Relaxed structures from a DFT study of Al(CH3)Cp adsorbed on Al-terminated γ-TiAl(110)

They can include metastable forms and reference structures, such as a clean host or a free molecule. Learned potentials proposed many of the starting structures, and made any amorphous part.

A slab (Al49C6H8Ti36), relaxed in rev-vdW-DF2 with the first 48 atoms held:
99
Lattice="12.1905 0 0 -4.0635 11.2331 0 0 0 25" pbc="T T F"
Al 0 1.404 6
Al 4.064 1.404 6
Al 8.127 1.404 6
Al 0 4.212 6
Al 4.064 4.212 6
Al 8.127 4.212 6
Al 0 7.021 6
Al 4.064 7.021 6
Al 8.127 7.021 6
Al 0 9.829 6
Al 4.064 9.829 6
Al 8.127 9.829 6
Ti 2.032 0 7.404
Ti 6.095 0 7.404
Ti 10.159 0 7.404
Ti 2.032 2.808 7.404
Ti 6.095 2.808 7.404
Ti 10.159 2.808 7.404
Ti -2.032 5.617 7.404
Ti 2.032 5.617 7.404
Ti 6.095 5.617 7.404
Ti -2.032 8.425 7.404
Ti 2.032 8.425 7.404
Ti 6.095 8.425 7.404
Al 0 1.404 8.808
Al 4.064 1.404 8.808
Al 8.127 1.404 8.808
Al 0 4.212 8.808
Al 4.064 4.212 8.808
Al 8.127 4.212 8.808
Al 0 7.021 8.808
Al 4.064 7.021 8.808
Al 8.127 7.021 8.808
Al 0 9.829 8.808
Al 4.064 9.829 8.808
Al 8.127 9.829 8.808
Ti 2.032 0 10.212
Ti 6.095 0 10.212
Ti 10.159 0 10.212
Ti 2.032 2.808 10.212
Ti 6.095 2.808 10.212
Ti 10.159 2.808 10.212
Ti -2.032 5.617 10.212
Ti 2.032 5.617 10.212
Ti 6.095 5.617 10.212
Ti -2.032 8.425 10.212
Ti 2.032 8.425 10.212
Ti 6.095 8.425 10.212
Al 0.001 1.411 11.635
Al 4.061 1.407 11.632
Al 8.126 1.391 11.635
Al 0.004 4.22 11.645
Al 4.063 4.222 11.633
Al 8.129 4.201 11.627
Al 0.005 7.015 11.641
Al 4.061 7.032 11.643
Al 8.132 7.012 11.619
Al -0.002 9.826 11.633
Al 4.05 9.815 11.649
Al 8.132 9.839 11.619
Ti 2.032 0.012 13.033
Ti 2.036 2.832 13.047
Ti 6.107 2.791 13.033
Ti 10.149 2.796 13.045
Ti 6.118 5.614 13.037
Ti 10.141 5.605 13.046
Ti -2.057 8.423 13.008
Ti 6.165 8.422 13.035
Ti 2.003 11.22 13.044
Ti 2.043 5.646 13.096
Ti 1.964 8.417 13.129
Ti 6.106 11.219 13.054
Al 4.054 1.407 14.345
Al 4.088 4.202 14.338
Al 4.091 9.806 14.342
Al 0.008 1.409 14.357
Al 8.124 1.377 14.362
Al -0.016 4.214 14.368
Al 8.126 4.198 14.362
Al -0.096 7.004 14.423
Al 4.204 6.998 14.416
Al 8.137 7.015 14.367
Al -0.059 9.838 14.439
Al 8.151 9.834 14.355
Al 2.224 8.035 15.714
H 4.688 6.547 16.509
H -1.729 9.928 16.662
C 3.748 7.062 16.791
C -0.853 9.332 16.908
H -1.692 7.248 16.956
C -0.838 7.911 17.083
C 0.423 9.828 17.197
H 0.726 10.873 17.202
H 3.188 6.296 17.358
C 0.442 7.534 17.493
H 4.083 7.854 17.483
C 1.278 8.721 17.525
H 0.754 6.528 17.772
H 2.171 8.822 18.144

A slab (Al49C6H8Ti36), relaxed in rev-vdW-DF2 with the first 48 atoms held:
99
Lattice="12.1905 0 0 -4.0635 11.2331 0 0 0 25" pbc="T T F"
Al 0 1.404 6
Al 4.064 1.404 6
Al 8.127 1.404 6
Al 0 4.212 6
Al 4.064 4.212 6
Al 8.127 4.212 6
Al 0 7.021 6
Al 4.064 7.021 6
Al 8.127 7.021 6
Al 0 9.829 6
Al 4.064 9.829 6
Al 8.127 9.829 6
Ti 2.032 0 7.404
Ti 6.095 0 7.404
Ti 10.159 0 7.404
Ti 2.032 2.808 7.404
Ti 6.095 2.808 7.404
Ti 10.159 2.808 7.404
Ti -2.032 5.617 7.404
Ti 2.032 5.617 7.404
Ti 6.095 5.617 7.404
Ti -2.032 8.425 7.404
Ti 2.032 8.425 7.404
Ti 6.095 8.425 7.404
Al 0 1.404 8.808
Al 4.064 1.404 8.808
Al 8.127 1.404 8.808
Al 0 4.212 8.808
Al 4.064 4.212 8.808
Al 8.127 4.212 8.808
Al 0 7.021 8.808
Al 4.064 7.021 8.808
Al 8.127 7.021 8.808
Al 0 9.829 8.808
Al 4.064 9.829 8.808
Al 8.127 9.829 8.808
Ti 2.032 0 10.212
Ti 6.095 0 10.212
Ti 10.159 0 10.212
Ti 2.032 2.808 10.212
Ti 6.095 2.808 10.212
Ti 10.159 2.808 10.212
Ti -2.032 5.617 10.212
Ti 2.032 5.617 10.212
Ti 6.095 5.617 10.212
Ti -2.032 8.425 10.212
Ti 2.032 8.425 10.212
Ti 6.095 8.425 10.212
Al 0 1.412 11.634
Al 4.061 1.407 11.632
Al 8.126 1.39 11.635
Al 0.004 4.22 11.645
Al 4.063 4.222 11.633
Al 8.129 4.201 11.627
Al 0.005 7.015 11.641
Al 4.061 7.033 11.643
Al 8.132 7.012 11.619
Al -0.002 9.826 11.633
Al 4.05 9.815 11.649
Al 8.132 9.839 11.62
Ti 2.032 0.013 13.031
Ti 2.035 2.833 13.046
Ti 6.107 2.791 13.033
Ti 10.149 2.796 13.045
Ti 6.118 5.614 13.037
Ti 10.141 5.605 13.047
Ti -2.057 8.423 13.008
Ti 6.165 8.422 13.036
Ti 2.002 11.22 13.045
Ti 2.043 5.647 13.096
Ti 1.964 8.417 13.131
Ti 6.106 11.218 13.055
Al 4.054 1.409 14.343
Al 4.088 4.202 14.336
Al 4.09 9.806 14.343
Al 0.008 1.409 14.357
Al 8.124 1.377 14.362
Al -0.016 4.214 14.368
Al 8.126 4.197 14.362
Al -0.096 7.004 14.421
Al 4.204 6.998 14.414
Al 8.137 7.014 14.367
Al -0.061 9.839 14.444
Al 8.153 9.834 14.356
Al 2.223 8.031 15.717
H 4.664 6.514 16.511
H -1.662 10.061 16.657
C 3.737 7.049 16.795
H -1.739 7.38 16.948
C -0.811 9.426 16.897
C -0.859 8.006 17.082
C 0.484 9.867 17.194
H 0.834 10.898 17.192
H 3.163 6.297 17.366
C 0.4 7.575 17.497
H 4.089 7.838 17.483
C 1.287 8.725 17.529
H 0.668 6.557 17.78
H 2.179 8.789 18.155

A slab (Al49C6H8Ti36), relaxed in rev-vdW-DF2 with the first 48 atoms held:
99
Lattice="12.1905 0 0 -4.0635 11.2331 0 0 0 25" pbc="T T F"
Al 0 1.404 6
Al 4.064 1.404 6
Al 8.127 1.404 6
Al 0 4.212 6
Al 4.064 4.212 6
Al 8.127 4.212 6
Al 0 7.021 6
Al 4.064 7.021 6
Al 8.127 7.021 6
Al 0 9.829 6
Al 4.064 9.829 6
Al 8.127 9.829 6
Ti 2.032 0 7.404
Ti 6.095 0 7.404
Ti 10.159 0 7.404
Ti 2.032 2.808 7.404
Ti 6.095 2.808 7.404
Ti 10.159 2.808 7.404
Ti -2.032 5.617 7.404
Ti 2.032 5.617 7.404
Ti 6.095 5.617 7.404
Ti -2.032 8.425 7.404
Ti 2.032 8.425 7.404
Ti 6.095 8.425 7.404
Al 0 1.404 8.808
Al 4.064 1.404 8.808
Al 8.127 1.404 8.808
Al 0 4.212 8.808
Al 4.064 4.212 8.808
Al 8.127 4.212 8.808
Al 0 7.021 8.808
Al 4.064 7.021 8.808
Al 8.127 7.021 8.808
Al 0 9.829 8.808
Al 4.064 9.829 8.808
Al 8.127 9.829 8.808
Ti 2.032 0 10.212
Ti 6.095 0 10.212
Ti 10.159 0 10.212
Ti 2.032 2.808 10.212
Ti 6.095 2.808 10.212
Ti 10.159 2.808 10.212
Ti -2.032 5.617 10.212
Ti 2.032 5.617 10.212
Ti 6.095 5.617 10.212
Ti -2.032 8.425 10.212
Ti 2.032 8.425 10.212
Ti 6.095 8.425 10.212
Al -0.002 1.408 11.631
Al 4.062 1.391 11.635
Al 8.127 1.412 11.635
Al -0.001 4.223 11.633
Al 4.065 4.202 11.627
Al 8.131 4.22 11.645
Al -0.003 7.033 11.642
Al 4.069 7.012 11.619
Al 8.132 7.015 11.641
Al -0.014 9.815 11.65
Al 4.068 9.84 11.62
Al 8.125 9.827 11.633
Ti 10.159 0.014 13.031
Ti 2.044 2.793 13.033
Ti 6.085 2.797 13.045
Ti 10.163 2.833 13.046
Ti 2.055 5.615 13.037
Ti 6.078 5.606 13.047
Ti 2.102 8.423 13.035
Ti 6.071 8.424 13.008
Ti -2.061 11.22 13.045
Ti -2.022 5.647 13.095
Ti -2.101 8.418 13.132
Ti 2.042 11.219 13.055
Al -0.009 1.41 14.342
Al 0.024 4.204 14.337
Al 0.027 9.806 14.344
Al 4.06 1.378 14.362
Al 8.135 1.409 14.357
Al 4.063 4.199 14.362
Al 8.11 4.215 14.368
Al 0.138 6.999 14.409
Al 4.074 7.015 14.367
Al 8.032 7.005 14.422
Al 4.089 9.835 14.355
Al 8.066 9.841 14.443
Al -1.842 8.036 15.722
H 0.592 6.526 16.512
H 6.443 10.046 16.653
C -0.339 7.051 16.805
C 7.299 9.419 16.896
H 6.388 7.366 16.951
C 7.263 7.999 17.082
C 8.59 9.872 17.19
H -3.26 10.906 17.188
H -0.907 6.29 17.369
C 8.527 7.58 17.498
H 0.01 7.834 17.5
C -2.786 8.738 17.527
H 8.803 6.565 17.783
H -1.895 8.812 18.152

A slab (Al49C6H8Ti36), relaxed in rev-vdW-DF2 with the first 48 atoms held:
99
Lattice="12.1905 0 0 -4.0635 11.2331 0 0 0 25" pbc="T T F"
Al 0 1.404 6
Al 4.064 1.404 6
Al 8.127 1.404 6
Al 0 4.212 6
Al 4.064 4.212 6
Al 8.127 4.212 6
Al 0 7.021 6
Al 4.064 7.021 6
Al 8.127 7.021 6
Al 0 9.829 6
Al 4.064 9.829 6
Al 8.127 9.829 6
Ti 2.032 0 7.404
Ti 6.095 0 7.404
Ti 10.159 0 7.404
Ti 2.032 2.808 7.404
Ti 6.095 2.808 7.404
Ti 10.159 2.808 7.404
Ti -2.032 5.617 7.404
Ti 2.032 5.617 7.404
Ti 6.095 5.617 7.404
Ti -2.032 8.425 7.404
Ti 2.032 8.425 7.404
Ti 6.095 8.425 7.404
Al 0 1.404 8.808
Al 4.064 1.404 8.808
Al 8.127 1.404 8.808
Al 0 4.212 8.808
Al 4.064 4.212 8.808
Al 8.127 4.212 8.808
Al 0 7.021 8.808
Al 4.064 7.021 8.808
Al 8.127 7.021 8.808
Al 0 9.829 8.808
Al 4.064 9.829 8.808
Al 8.127 9.829 8.808
Ti 2.032 0 10.212
Ti 6.095 0 10.212
Ti 10.159 0 10.212
Ti 2.032 2.808 10.212
Ti 6.095 2.808 10.212
Ti 10.159 2.808 10.212
Ti -2.032 5.617 10.212
Ti 2.032 5.617 10.212
Ti 6.095 5.617 10.212
Ti -2.032 8.425 10.212
Ti 2.032 8.425 10.212
Ti 6.095 8.425 10.212
Al -0.001 1.413 11.634
Al 4.065 1.393 11.627
Al 8.131 1.411 11.645
Al -0.003 4.224 11.643
Al 4.068 4.203 11.619
Al 8.132 4.206 11.641
Al -0.014 7.007 11.648
Al 4.069 7.031 11.619
Al 8.125 7.018 11.633
Al -0.001 9.815 11.634
Al 4.064 9.836 11.635
Al 8.125 9.831 11.633
Ti 10.164 0.023 13.048
Ti 2.054 2.806 13.037
Ti 6.078 2.796 13.046
Ti 2.101 5.614 13.034
Ti 6.07 5.614 13.007
Ti -2.06 8.411 13.044
Ti 6.096 8.436 13.034
Ti -2.02 11.216 13.034
Ti 2.021 11.221 13.045
Ti 10.17 2.838 13.097
Ti 10.091 5.608 13.129
Ti 2.042 8.411 13.054
Al 0.025 1.394 14.339
Al 0.028 6.999 14.341
Al 8.118 9.831 14.347
Al 4.063 1.39 14.361
Al 8.111 1.405 14.367
Al 0.141 4.19 14.417
Al 4.073 4.206 14.367
Al 8.03 4.195 14.425
Al 4.087 7.026 14.354
Al 8.069 7.028 14.437
Al -0.003 9.802 14.362
Al 4.071 9.833 14.357
Al -1.838 5.229 15.712
H 0.645 3.765 16.509
H 6.359 7.033 16.666
C -0.302 4.267 16.788
C 7.25 6.459 16.914
H 6.467 4.354 16.952
C 7.303 5.038 17.078
C 8.513 6.987 17.202
H 8.787 8.04 17.215
H -0.852 3.497 17.358
C 8.594 4.693 17.485
H 0.024 5.067 17.476
C 9.398 5.901 17.524
H 8.932 3.695 17.76
H -1.901 6.023 18.14

A slab (Al49C6H8Ti36), relaxed in rev-vdW-DF2 with the first 48 atoms held:
99
Lattice="12.1905 0 0 -4.0635 11.2331 0 0 0 25" pbc="T T F"
Al 0 1.404 6
Al 4.064 1.404 6
Al 8.127 1.404 6
Al 0 4.212 6
Al 4.064 4.212 6
Al 8.127 4.212 6
Al 0 7.021 6
Al 4.064 7.021 6
Al 8.127 7.021 6
Al 0 9.829 6
Al 4.064 9.829 6
Al 8.127 9.829 6
Ti 2.032 0 7.404
Ti 6.095 0 7.404
Ti 10.159 0 7.404
Ti 2.032 2.808 7.404
Ti 6.095 2.808 7.404
Ti 10.159 2.808 7.404
Ti -2.032 5.617 7.404
Ti 2.032 5.617 7.404
Ti 6.095 5.617 7.404
Ti -2.032 8.425 7.404
Ti 2.032 8.425 7.404
Ti 6.095 8.425 7.404
Al 0 1.404 8.808
Al 4.064 1.404 8.808
Al 8.127 1.404 8.808
Al 0 4.212 8.808
Al 4.064 4.212 8.808
Al 8.127 4.212 8.808
Al 0 7.021 8.808
Al 4.064 7.021 8.808
Al 8.127 7.021 8.808
Al 0 9.829 8.808
Al 4.064 9.829 8.808
Al 8.127 9.829 8.808
Ti 2.032 0 10.212
Ti 6.095 0 10.212
Ti 10.159 0 10.212
Ti 2.032 2.808 10.212
Ti 6.095 2.808 10.212
Ti 10.159 2.808 10.212
Ti -2.032 5.617 10.212
Ti 2.032 5.617 10.212
Ti 6.095 5.617 10.212
Ti -2.032 8.425 10.212
Ti 2.032 8.425 10.212
Ti 6.095 8.425 10.212
Al 0.002 1.421 11.633
Al 4.064 1.401 11.637
Al 8.12 1.399 11.616
Al 4.064 4.207 11.637
Al 8.123 4.227 11.619
Al 0 7.008 11.643
Al 4.06 7.022 11.614
Al 8.133 7.031 11.632
Al -0.004 9.828 11.638
Al 4.059 9.817 11.627
Al 8.132 9.843 11.638
Al 0.012 4.2 11.664
Ti 10.121 0.004 13.034
Ti 6.125 2.815 13.016
Ti 10.072 2.819 13.036
Ti 6.099 5.63 13.021
Ti 2.022 8.402 13.04
Ti 6.1 8.43 13.034
Ti 2.058 11.216 13.031
Ti 2.03 0.033 13.073
Ti 2.099 2.812 13.132
Ti 2.066 5.587 13.082
Ti 10.144 5.611 13.065
Ti -2.031 8.441 13.056
Al -0.106 1.409 14.31
Al 4.063 7.034 14.317
Al 4.173 1.38 14.353
Al 8.105 1.399 14.366
Al -0.047 4.188 14.379
Al 8.09 4.231 14.37
Al 0 7.004 14.373
Al 8.115 7.032 14.365
Al 0.02 9.829 14.365
Al 4.058 9.811 14.357
Al 8.108 9.849 14.356
Al 4.196 4.214 14.558
Al 1.998 2.533 15.791
H 5.542 4.011 16.811
C 4.503 4.338 16.848
H 4.707 6.564 16.797
C 4.075 5.693 16.985
H 1.59 0.353 17.111
H 0.055 1.23 17.085
C 1.146 1.36 17.185
C 3.417 3.516 17.334
C 2.755 5.714 17.455
H 2.138 6.601 17.586
H 3.56 2.495 17.693
C 2.352 4.387 17.701
H 1.393 4.083 18.116
H 1.323 1.734 18.207
